Relaxed structures: R-3m RbDyS2(10-14) on P3221 SiO2(10-10)

3 cells of RbDyS2(10-14) on 4 of SiO2(10-10), with [12-3-1] along [1-210]; the film is strained by −0.4% and −2.6% in the plane and +0.7% along its normal. The learned potential PET-MAD placed the film on the substrate, for up to three pairs of terminations. DFT then relaxed up to 6 Å on each side of the interface, with the rest of the substrate held and the rest of the film rigid, and the same atoms of each slab alone.

The strained slab of R-3m RbDyS2(10-14) alone (21 Dy, 21 Rb and 42 S atoms), relaxed in r2SCAN+rVV10:
84
Lattice="-9.748 0 0 -4.874 -10.7655 0 0 0 32" pbc="T T F"
Rb -11.378 -10.672 6.714
Rb -3.255 -7.084 6.705
Rb -4.879 -3.495 6.722
S -9.768 -7.82 6.784
S -11.392 -4.231 6.78
S -3.269 -0.643 6.783
S -4.809 -9.912 7.224
Dy -7.368 -8.899 7.24
S -6.434 -6.324 7.225
Dy -8.992 -5.311 7.239
S -8.059 -2.735 7.225
Dy -0.868 -1.722 7.239
S -7.296 -8.869 9.867
S -8.921 -5.28 9.866
S -0.798 -1.692 9.866
Dy -4.733 -9.879 9.988
Rb -10.488 -8.112 9.989
Dy -6.358 -6.29 9.988
Rb -2.366 -4.525 9.982
Dy -7.983 -2.702 9.988
Rb -3.99 -0.935 9.987
S -3.864 -7.33 10.206
S -5.489 -3.741 10.207
S -7.113 -0.153 10.207
S -4.815 -9.916 12.761
S -6.44 -6.328 12.761
S -8.065 -2.739 12.761
Rb -7.974 -9.14 12.999
Dy -3.913 -7.349 12.997
Rb -9.599 -5.551 12.999
Dy -5.537 -3.76 12.997
Rb -1.475 -1.963 12.999
Dy -7.162 -0.172 12.997
S -11.132 -8.366 13.237
S -3.009 -4.777 13.237
S -4.634 -1.189 13.237
S -3.962 -7.386 15.765
S -5.587 -3.798 15.765
S -7.212 -0.209 15.765
Rb -5.497 -10.199 16.003
Dy -11.183 -8.408 16.001
Rb -7.121 -6.61 16.003
Dy -3.06 -4.819 16.001
Rb -8.746 -3.022 16.003
Dy -4.684 -1.23 16.001
S -8.655 -9.424 16.241
S -10.28 -5.836 16.241
S -2.156 -2.247 16.241
S -11.233 -8.445 18.77
S -3.11 -4.856 18.77
S -4.734 -1.268 18.77
Dy -8.705 -9.466 19.006
Rb -4.644 -7.669 19.008
Dy -10.33 -5.878 19.006
Rb -6.268 -4.08 19.008
Dy -2.207 -2.289 19.006
Rb -7.893 -0.492 19.008
S -6.177 -10.483 19.246
S -7.802 -6.894 19.246
S -9.427 -3.306 19.246
S -8.747 -9.48 21.806
S -10.371 -5.891 21.806
S -2.248 -2.303 21.806
Dy -6.246 -10.519 22.027
Rb -11.864 -8.697 22.043
Dy -7.871 -6.93 22.027
Rb -3.74 -5.109 22.043
Dy -9.496 -3.342 22.027
Rb -5.365 -1.52 22.043
S -5.306 -7.939 22.141
S -6.931 -4.351 22.141
S -8.556 -0.762 22.141
S -6.168 -10.486 24.798
Dy -5.23 -7.908 24.789
S -7.793 -6.898 24.798
Dy -6.855 -4.319 24.789
S -9.418 -3.309 24.798
Dy -8.479 -0.731 24.789
S -12.576 -8.988 25.242
S -4.452 -5.4 25.242
S -6.077 -1.811 25.242
Rb -9.348 -9.729 25.3
Rb -10.973 -6.14 25.3
Rb -2.85 -2.552 25.3

The interface (21 Dy, 120 O, 21 Rb, 42 S and 60 Si atoms), relaxed in r2SCAN+rVV10:
264
Lattice="-9.748 0 0 -4.874 -10.7655 0 0 0 56" pbc="T T F"
O -10.149 -6.26 6.932
O -5.275 -6.26 6.932
O -5.275 -0.878 6.932
O -0.401 -0.878 6.932
Si -9.779 -7.012 8.183
Si -4.905 -7.012 8.183
Si -9.779 -1.629 8.183
Si -4.905 -1.629 8.183
O -10.487 -8.347 8.725
O -5.613 -8.347 8.725
O -10.487 -2.964 8.725
O -5.613 -2.964 8.725
O -8.673 -6.57 9.279
O -3.799 -6.57 9.279
O -8.673 -1.187 9.279
O -3.799 -1.187 9.279
O -12.494 -9.588 9.869
O -7.62 -9.588 9.869
O -7.62 -4.205 9.869
O -2.746 -4.205 9.869
Si -11.027 -8.972 10.115
Si -6.153 -8.972 10.115
Si -11.027 -3.589 10.115
Si -6.153 -3.589 10.115
Si -8.588 -5.385 10.391
Si -3.714 -5.385 10.391
Si -8.588 -0.003 10.391
Si -3.714 -0.003 10.391
O -10.067 -10.167 10.621
O -5.193 -10.167 10.621
O -10.067 -4.784 10.621
O -5.193 -4.784 10.621
O -11.06 -7.793 11.217
O -6.186 -7.793 11.217
O -6.186 -2.411 11.217
O -1.312 -2.411 11.217
O -8.052 -6.005 11.774
O -3.178 -6.005 11.774
O -8.052 -0.623 11.774
O -3.178 -0.623 11.774
Si -12.003 -7.187 12.377
Si -7.129 -7.187 12.377
Si -7.129 -1.804 12.377
Si -2.255 -1.804 12.377
O -12.946 -8.37 12.942
O -8.072 -8.37 12.942
O -8.072 -2.987 12.942
O -3.198 -2.987 12.942
O -11.078 -6.573 13.542
O -6.204 -6.573 13.542
O -6.204 -1.19 13.542
O -1.33 -1.19 13.542
O -10.093 -9.575 14.111
O -5.219 -9.575 14.111
O -10.093 -4.193 14.111
O -5.219 -4.193 14.111
Si -13.49 -8.971 14.337
Si -8.616 -8.971 14.337
Si -8.616 -3.588 14.337
Si -3.742 -3.588 14.337
Si -11.053 -5.383 14.637
Si -6.179 -5.383 14.637
Si -6.179 0 14.637
Si -1.305 0 14.637
O -12.53 -10.161 14.862
O -7.656 -10.161 14.862
O -7.656 -4.779 14.862
O -2.782 -4.779 14.862
O -8.641 -7.781 15.431
O -3.767 -7.781 15.431
O -8.641 -2.398 15.431
O -3.767 -2.398 15.431
O -10.51 -5.987 16.029
O -5.636 -5.987 16.029
O -5.636 -0.604 16.029
O -0.762 -0.604 16.029
Si -9.575 -7.177 16.597
Si -4.701 -7.177 16.597
Si -9.575 -1.794 16.597
Si -4.701 -1.794 16.597
O -10.51 -8.367 17.165
O -5.636 -8.367 17.165
O -10.51 -2.984 17.165
O -5.636 -2.984 17.165
O -8.641 -6.573 17.763
O -3.767 -6.573 17.763
O -8.641 -1.19 17.763
O -3.767 -1.19 17.763
O -12.53 -9.575 18.332
O -7.656 -9.575 18.332
O -7.656 -4.193 18.332
O -2.782 -4.193 18.332
Si -11.053 -8.971 18.558
Si -6.179 -8.971 18.558
Si -11.053 -3.588 18.558
Si -6.179 -3.588 18.558
Si -8.616 -5.383 18.858
Si -3.742 -5.383 18.858
Si -8.616 0 18.858
Si -3.742 0 18.858
O -10.093 -10.161 19.084
O -5.219 -10.161 19.084
O -10.093 -4.779 19.084
O -5.219 -4.779 19.084
O -11.078 -7.781 19.652
O -6.204 -7.781 19.652
O -6.204 -2.398 19.652
O -1.33 -2.398 19.652
O -8.073 -5.987 20.25
O -3.199 -5.987 20.25
O -8.073 -0.604 20.25
O -3.199 -0.604 20.25
Si -12.012 -7.177 20.818
Si -7.138 -7.177 20.818
Si -7.138 -1.794 20.818
Si -2.264 -1.794 20.818
O -12.947 -8.367 21.386
O -8.073 -8.367 21.386
O -8.073 -2.984 21.386
O -3.199 -2.984 21.386
O -11.078 -6.573 21.984
O -6.204 -6.573 21.984
O -6.204 -1.19 21.984
O -1.33 -1.19 21.984
O -10.093 -9.575 22.553
O -5.219 -9.575 22.553
O -10.093 -4.193 22.553
O -5.219 -4.193 22.553
Si -13.49 -8.971 22.779
Si -8.616 -8.971 22.779
Si -8.616 -3.588 22.779
Si -3.742 -3.588 22.779
Si -6.175 -10.764 23.07
Si -11.058 -5.375 23.06
Si -6.186 -5.405 23.089
Si -6.155 -0.017 23.092
O -7.657 -10.17 23.3
O -12.5 -10.145 23.337
O -7.643 -4.76 23.319
O -2.805 -4.803 23.273
O -8.673 -2.368 23.788
O -8.724 -7.84 23.922
O -3.74 -7.709 23.866
O -3.646 -2.467 23.959
O -10.52 -5.933 24.445
O -5.536 -0.745 24.42
O -0.711 -0.552 24.445
O -5.739 -6.135 24.458
Si -9.519 -1.734 24.995
Si -9.537 -7.042 25.08
Si -4.538 -7.009 25.121
Si -4.439 -1.682 25.118
O -10.451 -2.825 25.698
O -8.406 -6.27 25.93
O -5.175 -3.056 25.947
O -8.313 -1.193 25.887
O -10.528 -7.904 26
O -4.823 -8.256 26.091
O -3.936 -5.747 26.09
O -3.517 -1.044 26.258
O -11.207 -10.298 26.58
Si -4.082 -4.294 26.772
O -6.325 -10.277 26.894
O -8.803 -9.399 27.085
O -7.586 -4.128 27.065
O -2.688 -3.664 27.131
Si -7.568 -0.411 27.054
Si -10.394 -9.003 27.211
Si -10.804 -3.332 27.212
Si -7.836 -10.651 27.331
Si -8.612 -5.424 27.293
Si -6.347 -3.184 27.326
Si -5.124 -9.271 27.36
O -10.095 -4.782 27.359
O -13.563 -10.225 27.73
O -6.758 -1.709 27.823
O -5.152 -4.103 28.024
O -10.39 -2.255 28.288
O -10.955 -8.664 28.624
O -5.504 -8.361 28.587
S -8.411 -6.701 28.892
Rb -12.822 -6.937 29.387
S -3.028 -0.323 29.427
Dy -6.595 -8.519 30.393
Dy -10.319 -1.768 30.399
Rb -11.176 -10.503 30.53
S -11.159 -4.316 30.673
Rb -4.543 -3.309 30.738
S -7.789 -2.612 30.923
S -14.265 -9.998 31.016
Dy -8.631 -5.042 30.972
S -6.019 -6.047 31.136
S -7.289 -8.827 33.171
S -0.781 -1.704 33.388
S -8.821 -5.28 33.585
Dy -4.769 -9.913 33.675
Rb -10.489 -8.052 33.683
Rb -2.3 -4.556 33.721
Dy -6.272 -6.301 33.754
Dy -7.977 -2.642 33.765
Rb -3.906 -0.886 33.772
S -3.821 -7.377 34.009
S -5.448 -3.683 33.988
S -7.063 -0.125 33.952
S -4.787 -9.915 36.492
S -6.412 -6.326 36.492
S -8.037 -2.738 36.492
Rb -7.946 -9.139 36.73
Dy -3.885 -7.347 36.728
Rb -9.571 -5.55 36.73
Dy -5.509 -3.759 36.728
Rb -1.448 -1.962 36.73
Dy -7.134 -0.17 36.728
S -11.105 -8.364 36.968
S -2.981 -4.776 36.968
S -4.606 -1.187 36.968
S -3.935 -7.385 39.496
S -5.559 -3.796 39.496
S -7.184 -0.208 39.496
Rb -5.469 -10.197 39.734
Dy -11.155 -8.406 39.732
Rb -7.093 -6.609 39.734
Dy -3.032 -4.818 39.732
Rb -8.718 -3.02 39.734
Dy -4.657 -1.229 39.732
S -8.627 -9.423 39.972
S -10.252 -5.834 39.972
S -2.128 -2.246 39.972
S -11.205 -8.443 42.5
S -3.082 -4.855 42.5
S -4.706 -1.266 42.5
Dy -8.678 -9.465 42.736
Rb -4.616 -7.667 42.739
Dy -10.302 -5.876 42.736
Rb -6.241 -4.079 42.739
Dy -2.179 -2.288 42.736
Rb -7.865 -0.49 42.739
S -6.15 -10.482 42.976
S -7.774 -6.893 42.976
S -9.399 -3.304 42.976
S -8.719 -9.479 45.537
S -10.344 -5.89 45.537
S -2.22 -2.301 45.537
Dy -6.219 -10.518 45.758
Rb -11.836 -8.696 45.773
Dy -7.843 -6.929 45.758
Rb -3.713 -5.107 45.773
Dy -9.468 -3.341 45.758
Rb -5.337 -1.519 45.773
S -5.279 -7.938 45.872
S -6.903 -4.349 45.872
S -8.528 -0.761 45.872
S -6.141 -10.485 48.528
Dy -5.202 -7.906 48.52
S -7.765 -6.896 48.528
Dy -6.827 -4.318 48.52
S -9.39 -3.308 48.528
Dy -8.452 -0.729 48.52
Rb -9.321 -9.727 49.031
S -12.548 -8.987 48.973
Rb -10.945 -6.139 49.031
S -4.425 -5.398 48.973
Rb -2.822 -2.55 49.031
S -6.049 -1.81 48.973
